Relaxed structures: Pm-3m Cu3Au(111) on P6/mmm ScB2(10-11)

3 cells of Cu3Au(111) on 5 of ScB2(10-11), with [11-2] along [10-1-2]; the film is strained by −0.6% and −2.3% in the plane and +1.2% along its normal. The learned potential PET-MAD placed the film on the substrate, for up to three pairs of terminations. DFT then relaxed up to 6 Å on each side of the interface, with the rest of the substrate held and the rest of the film rigid, and the same atoms of each slab alone.

The interface (18 Au, 60 B, 54 Cu and 30 Sc atoms), relaxed in r2SCAN+rVV10:
162
Lattice="0 8.9147 0 -7.8582 -4.4573 0 0 0 38.4" pbc="T T F"
B -7.855 -1.923 7.192
B -4.712 -1.923 7.192
B -6.284 2.534 7.192
B -3.14 2.534 7.192
B -1.569 6.991 7.192
Sc -4.715 0.629 7.285
Sc -1.571 0.629 7.285
Sc -6.286 5.087 7.285
Sc -3.143 5.087 7.285
Sc 0 5.087 7.285
B -6.283 -1.355 7.65
B -3.14 -1.355 7.65
B -7.855 3.102 7.65
B -4.712 3.102 7.65
B -1.568 3.102 7.65
B -6.285 -0.185 9.12
B -3.142 -0.185 9.12
B -7.857 4.272 9.12
B -4.714 4.272 9.12
B -1.571 4.272 9.12
Sc -4.715 -2.159 9.542
Sc -6.287 2.298 9.542
Sc -3.143 2.298 9.542
Sc 0 2.298 9.542
Sc -1.572 6.755 9.542
B -4.715 0.341 9.828
B -1.572 0.341 9.828
B -6.287 4.798 9.828
B -3.144 4.798 9.828
B 0 4.798 9.828
B -6.285 -3.029 11.287
B -7.857 1.428 11.287
B -4.714 1.428 11.287
B -1.571 1.428 11.287
B -3.142 5.885 11.287
Sc -6.287 -0.516 11.638
Sc -3.144 -0.516 11.638
Sc -4.716 3.941 11.638
Sc -1.572 3.941 11.638
Sc -0.001 8.399 11.638
B -4.715 -2.482 11.995
B -6.287 1.976 11.995
B -3.143 1.976 11.995
B 0 1.976 11.995
B -1.572 6.433 11.995
B -4.715 -1.373 13.432
B -6.287 3.084 13.432
B -3.143 3.084 13.432
B 0 3.084 13.432
B -1.572 7.541 13.432
Sc -6.285 -3.322 13.802
Sc -4.712 1.131 13.803
Sc -1.575 1.131 13.803
Sc -3.143 5.599 13.809
Sc 0.001 5.593 13.801
B -6.285 -0.821 14.141
B -3.144 -0.825 14.149
B -4.711 3.64 14.145
B -1.576 3.641 14.146
B -0.002 8.094 14.14
B -6.284 0.285 15.562
B -3.144 0.278 15.579
B -0.001 0.285 15.559
B -4.713 4.757 15.576
B -1.573 4.756 15.58
Sc -6.284 2.797 15.925
Sc -3.145 2.8 15.924
Sc -0.005 2.798 15.921
Sc -4.711 -1.66 15.957
Sc -1.58 7.257 15.96
B -4.709 0.821 16.285
B -1.581 0.819 16.284
B -6.288 5.299 16.276
B -3.144 5.304 16.32
B -0.001 5.297 16.282
B -4.705 1.962 17.645
B -1.582 1.968 17.641
B -6.298 -2.489 17.689
B -7.849 1.965 17.699
B -3.148 6.43 17.806
Sc -7.837 -4.44 18.05
Sc -6.312 0.014 18.054
Sc -4.724 4.451 18.072
Sc -1.566 4.453 18.078
Sc -3.139 -0.011 18.212
B -6.277 2.536 18.316
B -3.142 2.481 18.323
B -0.007 2.538 18.305
B -4.753 -1.984 18.403
B -1.528 6.932 18.405
Cu -4.901 1.796 19.748
Cu -1.377 1.793 19.737
Cu -6.719 -2.741 19.943
Cu -7.4 1.703 19.985
Cu -6.131 3.836 20.289
Cu -0.139 3.828 20.282
Au -5.117 -0.685 20.401
Au -3.139 3.565 20.386
Cu -4.371 5.822 20.364
Cu -1.905 5.821 20.377
Au -1.141 8.228 20.407
Cu -3.134 0.819 20.997
Au -5.757 2.22 22.326
Au -0.577 2.218 22.311
Cu -5.823 -2.251 22.42
Cu -7.049 0.004 22.434
Cu -7.126 4.467 22.437
Cu -4.499 4.489 22.475
Cu -1.82 4.492 22.485
Au -3.162 6.746 22.511
Cu -0.507 6.666 22.453
Cu -4.558 -0.005 22.783
Cu -1.76 -0.011 22.789
Cu -3.169 2.391 22.762
Cu -7.06 -1.467 24.588
Cu -7.102 2.991 24.593
Cu -4.45 -1.517 24.739
Cu -5.81 0.801 24.732
Cu -0.502 0.797 24.728
Cu -4.538 2.974 24.713
Cu -1.774 2.97 24.704
Au -5.781 5.21 24.662
Cu -3.152 5.154 24.66
Au -0.527 5.202 24.669
Cu -1.855 7.395 24.736
Au -3.157 0.763 24.779
Cu -7.075 -2.996 26.864
Au -5.766 -0.767 26.87
Cu -3.148 -0.763 26.866
Cu -7.08 1.46 26.865
Cu -4.456 1.461 26.864
Cu -1.841 1.46 26.865
Cu -5.767 3.694 26.866
Au -3.147 3.691 26.87
Cu -0.528 3.694 26.866
Cu -4.46 5.917 26.865
Cu -1.836 5.918 26.864
Au -0.528 8.148 26.87
Cu -5.767 -2.279 29.032
Cu -7.088 -0.032 29.03
Cu -4.447 -0.035 29.032
Cu -1.849 -0.032 29.03
Au -5.765 2.189 29.005
Cu -3.147 2.178 29.032
Au -0.526 2.189 29.005
Cu -7.067 4.422 29.032
Cu -4.468 4.425 29.03
Cu -1.828 4.422 29.032
Au -3.146 6.647 29.005
Cu -0.528 6.635 29.032
Cu -7.039 -1.523 31.141
Cu -4.491 -1.521 31.141
Cu -5.765 0.653 31.141
Cu -0.526 0.653 31.141
Cu -7.11 2.936 31.141
Cu -4.419 2.934 31.141
Cu -1.871 2.936 31.141
Cu -3.146 5.111 31.141
Cu -1.8 7.392 31.141
Au -3.145 0.686 31.269
Au -5.764 5.144 31.269
Au -0.525 5.144 31.269

The strained slab of Pm-3m Cu3Au(111) alone (18 Au and 54 Cu atoms), relaxed in r2SCAN+rVV10:
72
Lattice="0 8.9147 0 -7.8582 -4.4573 0 0 0 24" pbc="T T F"
Au -5.782 -0.665 6.517
Au -3.163 3.792 6.516
Au -0.543 8.249 6.518
Cu -7.054 -2.915 6.619
Cu -3.165 -0.634 6.619
Cu -7.13 1.544 6.62
Cu -4.435 1.543 6.618
Cu -1.891 1.545 6.62
Cu -5.784 3.822 6.618
Cu -0.545 3.823 6.618
Cu -4.511 6.002 6.62
Cu -1.815 6 6.619
Cu -5.768 -2.172 8.74
Cu -7.074 0.047 8.734
Cu -4.464 0.046 8.734
Cu -1.835 0.047 8.734
Cu -3.149 2.284 8.739
Cu -7.083 4.504 8.733
Cu -4.455 4.505 8.734
Cu -1.845 4.503 8.734
Cu -0.53 6.742 8.74
Au -5.769 2.279 8.759
Au -0.53 2.279 8.759
Au -3.15 6.736 8.759
Cu -7.082 -1.464 10.915
Cu -4.468 -1.465 10.913
Cu -5.775 0.758 10.909
Au -3.159 0.764 10.9
Cu -0.536 0.758 10.91
Cu -7.088 2.992 10.913
Cu -4.462 2.994 10.914
Cu -1.849 2.992 10.912
Au -5.778 5.221 10.9
Cu -3.155 5.215 10.909
Au -0.539 5.221 10.9
Cu -1.843 7.451 10.915
Cu -7.081 -2.964 13.075
Au -5.773 -0.734 13.081
Cu -3.154 -0.73 13.077
Cu -7.086 1.492 13.076
Cu -4.462 1.494 13.075
Cu -1.847 1.492 13.076
Cu -5.774 3.727 13.077
Au -3.153 3.723 13.081
Cu -0.535 3.727 13.077
Cu -4.467 5.95 13.076
Cu -1.843 5.951 13.075
Au -0.534 8.18 13.081
Cu -5.773 -2.247 15.242
Cu -7.094 0 15.241
Cu -4.454 -0.003 15.243
Cu -1.855 0 15.241
Au -5.772 2.222 15.216
Cu -3.154 2.21 15.242
Au -0.533 2.222 15.216
Cu -7.073 4.455 15.243
Cu -4.474 4.458 15.241
Cu -1.834 4.455 15.243
Au -3.152 6.679 15.216
Cu -0.534 6.668 15.242
Cu -7.045 -1.49 17.352
Cu -4.497 -1.488 17.352
Cu -5.771 0.686 17.351
Cu -0.533 0.686 17.351
Cu -7.116 2.969 17.352
Cu -4.426 2.967 17.352
Cu -1.878 2.969 17.352
Cu -3.152 5.143 17.351
Cu -1.806 7.424 17.352
Au -3.151 0.719 17.48
Au -5.771 5.176 17.48
Au -0.532 5.176 17.48
